Relaxed structures: Im-3m Li(100) on Fm-3m Co2MnGa(111)

6 cells of Li(100) on 5 of Co2MnGa(111), with [010] along [1-21]; the film is strained by −0.2% and −4.0% in the plane and +4.0% along its normal. The learned potential PET-MAD placed the film on the substrate, for up to three pairs of terminations. DFT then relaxed up to 6 Å on each side of the interface, with the rest of the substrate held and the rest of the film rigid, and the same atoms of each slab alone.

The interface (Co40Ga20Li42Mn20), relaxed in r2SCAN+rVV10:
122
Lattice="0 6.9319 0 -10.0054 -3.466 0 0 0 38.4" pbc="T T F"
Ga -8.004 -2.311 7.437
Ga -6.003 1.155 7.437
Ga -2.001 1.155 7.437
Ga -4.002 4.621 7.437
Ga 0 4.621 7.437
Co -6.003 -1.155 8.254
Co -8.004 2.311 8.254
Co -4.002 2.311 8.254
Co 0 2.311 8.254
Co -2.001 5.777 8.254
Mn -8.004 0 9.07
Mn -4.002 0 9.07
Mn 0 0 9.07
Mn -6.003 3.466 9.07
Mn -2.001 3.466 9.07
Co -8.004 -2.311 9.887
Co -6.003 1.155 9.887
Co -2.001 1.155 9.887
Co -4.002 4.621 9.887
Co 0 4.621 9.887
Ga -6.003 -1.155 10.704
Ga -8.004 2.311 10.704
Ga -4.002 2.311 10.704
Ga 0 2.311 10.704
Ga -2.001 5.777 10.704
Co -8.004 0 11.521
Co -4.002 0 11.521
Co 0 0 11.521
Co -6.003 3.466 11.521
Co -2.001 3.466 11.521
Mn -8.004 -2.311 12.338
Mn -6.003 1.155 12.338
Mn -2.001 1.155 12.338
Mn -4.002 4.621 12.338
Mn 0 4.621 12.338
Co -6.003 -1.155 13.155
Co -8.004 2.311 13.155
Co -4.002 2.311 13.155
Co 0 2.311 13.155
Co -2.001 5.777 13.155
Ga -8.004 0 13.972
Ga -4.002 0 13.972
Ga 0 0 13.972
Ga -6.003 3.466 13.972
Ga -2.001 3.466 13.972
Co -8.007 -2.314 14.797
Co -6.004 1.153 14.796
Co -2.003 1.153 14.797
Co -4.003 4.618 14.802
Co 0 4.618 14.794
Mn -6.006 -1.16 15.62
Mn -8.004 2.307 15.62
Mn -4.003 2.309 15.623
Mn -0.003 2.309 15.622
Mn -2.001 5.772 15.618
Co -8.004 -0.006 16.416
Co -4.003 -0.006 16.397
Co -6.005 3.464 16.417
Co -2.005 3.465 16.419
Co -0.005 6.927 16.408
Ga -8.011 -2.318 17.245
Ga -6.005 1.151 17.242
Ga -2.005 1.154 17.248
Ga 0 4.613 17.239
Ga -4.006 4.615 17.264
Co -6.007 -1.166 18.127
Co -8.009 2.301 18.125
Co -4.006 2.308 18.132
Co -0.007 2.306 18.129
Co -2.002 5.765 18.12
Mn -3.994 -0.011 18.803
Mn -0.024 -0.009 18.833
Mn -8 -0.019 18.855
Mn -6.009 3.461 18.858
Mn -2.005 3.467 18.87
Co -8.064 -2.373 19.69
Co -5.946 1.131 19.692
Co -2.036 1.141 19.707
Co -9.967 1.152 19.689
Co -4.021 4.631 19.755
Li -6.262 -1.139 20.592
Li -7.876 2.235 20.582
Li -4.013 2.262 20.636
Li -0.088 2.291 20.603
Li -1.8 5.816 20.597
Li -4.056 -0.333 21.488
Li -5.864 3.652 21.901
Li -9.469 3.611 21.96
Li -2.276 3.761 21.966
Li -9.134 0.511 22.226
Li -6.209 0.83 22.45
Li -2.084 0.952 22.449
Li -7.58 -1.52 23.668
Li -4.212 -1.455 23.905
Li -4.179 2.215 24.02
Li -0.955 5.59 23.991
Li -7.699 2.341 24.154
Li -0.679 2.291 24.21
Li -9.217 -3.018 25.81
Li -9.217 0.448 25.81
Li -5.882 0.448 25.81
Li -2.547 0.448 25.81
Li -5.882 3.914 25.81
Li -2.547 3.914 25.81
Li -7.55 -1.281 27.562
Li -4.215 -1.281 27.562
Li -7.55 2.185 27.562
Li -4.215 2.185 27.562
Li -0.88 2.185 27.562
Li -0.88 5.651 27.562
Li -9.217 -3.008 29.326
Li -9.217 0.458 29.326
Li -5.882 0.458 29.326
Li -2.547 0.458 29.326
Li -5.882 3.924 29.326
Li -2.547 3.924 29.326
Li -7.55 -1.272 31.24
Li -4.215 -1.272 31.24
Li -7.55 2.194 31.24
Li -4.215 2.194 31.24
Li -0.879 2.194 31.24
Li -0.879 5.66 31.24

The strained slab of Im-3m Li(100) alone (Li42), relaxed in r2SCAN+rVV10:
42
Lattice="0 6.9319 0 -10.0054 -3.466 0 0 0 24" pbc="T T F"
Li -7.545 -1.314 6.571
Li -4.21 -1.314 6.571
Li -7.545 2.152 6.571
Li -4.21 2.152 6.571
Li -0.875 2.152 6.571
Li -0.875 5.618 6.571
Li -9.213 -3.05 8.484
Li -9.213 0.416 8.484
Li -5.878 0.416 8.484
Li -2.542 0.416 8.484
Li -5.878 3.882 8.484
Li -2.542 3.882 8.484
Li -7.545 -1.322 10.249
Li -4.21 -1.322 10.249
Li -7.545 2.144 10.249
Li -4.21 2.144 10.249
Li -0.875 2.144 10.249
Li -0.875 5.61 10.249
Li -9.213 -3.059 11.999
Li -9.213 0.407 11.999
Li -5.878 0.407 11.999
Li -2.543 0.407 11.999
Li -5.878 3.872 11.999
Li -2.543 3.872 11.999
Li -7.545 -1.323 13.751
Li -4.21 -1.323 13.751
Li -7.545 2.143 13.751
Li -4.21 2.143 13.751
Li -0.875 2.143 13.751
Li -0.875 5.609 13.751
Li -9.212 -3.049 15.516
Li -9.212 0.417 15.516
Li -5.877 0.417 15.516
Li -2.542 0.417 15.516
Li -5.877 3.883 15.516
Li -2.542 3.883 15.516
Li -7.545 -1.313 17.429
Li -4.21 -1.313 17.429
Li -7.545 2.153 17.429
Li -4.21 2.153 17.429
Li -0.875 2.153 17.429
Li -0.875 5.618 17.429

The interface (Co40Ga20Li42Mn20), relaxed in r2SCAN+rVV10:
122
Lattice="0 6.9319 0 -10.0054 -3.466 0 0 0 38.4" pbc="T T F"
Co -8.004 -2.311 7.221
Co -6.003 1.155 7.221
Co -2.001 1.155 7.221
Co -4.002 4.621 7.221
Co 0 4.621 7.221
Mn -6.003 -1.155 8.038
Mn -8.004 2.311 8.038
Mn -4.002 2.311 8.038
Mn 0 2.311 8.038
Mn -2.001 5.777 8.038
Co -8.004 0 8.855
Co -4.002 0 8.855
Co 0 0 8.855
Co -6.003 3.466 8.855
Co -2.001 3.466 8.855
Ga -8.004 -2.311 9.672
Ga -6.003 1.155 9.672
Ga -2.001 1.155 9.672
Ga -4.002 4.621 9.672
Ga 0 4.621 9.672
Co -6.003 -1.155 10.489
Co -8.004 2.311 10.489
Co -4.002 2.311 10.489
Co 0 2.311 10.489
Co -2.001 5.777 10.489
Mn -8.004 0 11.306
Mn -4.002 0 11.306
Mn 0 0 11.306
Mn -6.003 3.466 11.306
Mn -2.001 3.466 11.306
Co -8.004 -2.311 12.123
Co -6.003 1.155 12.123
Co -2.001 1.155 12.123
Co -4.002 4.621 12.123
Co 0 4.621 12.123
Ga -6.003 -1.155 12.94
Ga -8.004 2.311 12.94
Ga -4.002 2.311 12.94
Ga 0 2.311 12.94
Ga -2.001 5.777 12.94
Co -8.004 0 13.757
Co -4.002 0 13.757
Co 0 0 13.757
Co -6.003 3.466 13.757
Co -2.001 3.466 13.757
Mn -8.006 -2.311 14.569
Mn -6.005 1.157 14.568
Mn -2.003 1.155 14.569
Mn -4.003 4.623 14.567
Mn -0.002 4.622 14.566
Co -6.006 -1.152 15.391
Co -8.004 2.307 15.403
Co -4.001 2.315 15.391
Co -0.001 2.316 15.392
Co -2.005 5.773 15.402
Ga -8.007 -0.002 16.222
Ga -4.006 0.004 16.208
Ga -0.002 0.003 16.192
Ga -6.004 3.47 16.206
Ga -2.002 3.465 16.222
Co -8.007 -2.318 17.016
Co -2.003 1.149 17.014
Co -6.007 1.164 17.011
Co -4.004 4.628 17.01
Co -0.003 4.631 17.004
Mn -6.01 -1.152 17.837
Mn -4.002 2.313 17.836
Mn -0.003 2.316 17.84
Mn -7.999 2.305 17.88
Mn -2.017 5.773 17.877
Co -8.003 -0.014 18.742
Co -4.018 0.013 18.703
Co -0.006 0 18.661
Co -5.995 3.477 18.696
Co -2.01 3.456 18.743
Ga -8.027 -2.331 19.422
Ga -1.98 1.145 19.421
Ga -6.007 1.154 19.415
Ga -4.011 4.615 19.415
Ga -0.004 4.615 19.384
Li -10.002 -1.149 20.495
Li -6.055 -1.138 20.533
Li -3.951 2.323 20.533
Li -3.099 -0.54 20.978
Li -6.841 2.958 20.998
Li -9.987 3.099 21.079
Li -8.174 0.654 21.403
Li -1.817 4.095 21.414
Li -8.193 -2.146 22.44
Li -5.201 0.856 22.378
Li -1.8 1.308 22.438
Li -4.769 4.344 22.393
Li -10.002 -0.494 23.948
Li -9.999 2.64 23.902
Li -6.783 2.654 24.047
Li -3.203 -0.805 24.06
Li -6.592 -0.763 24.197
Li -3.401 2.697 24.195
Li -8.331 -2.489 25.901
Li -8.331 0.977 25.901
Li -4.996 0.977 25.901
Li -1.661 0.977 25.901
Li -4.996 4.443 25.901
Li -1.661 4.443 25.901
Li -9.999 -0.752 27.653
Li -6.664 -0.752 27.653
Li -3.328 -0.752 27.653
Li -9.999 2.714 27.653
Li -6.664 2.714 27.653
Li -3.328 2.714 27.653
Li -8.331 -2.478 29.418
Li -8.331 0.988 29.418
Li -4.995 0.988 29.418
Li -1.66 0.988 29.418
Li -4.995 4.453 29.418
Li -1.66 4.453 29.418
Li -9.998 -0.743 31.331
Li -6.663 -0.743 31.331
Li -3.328 -0.743 31.331
Li -9.998 2.723 31.331
Li -6.663 2.723 31.331
Li -3.328 2.723 31.331
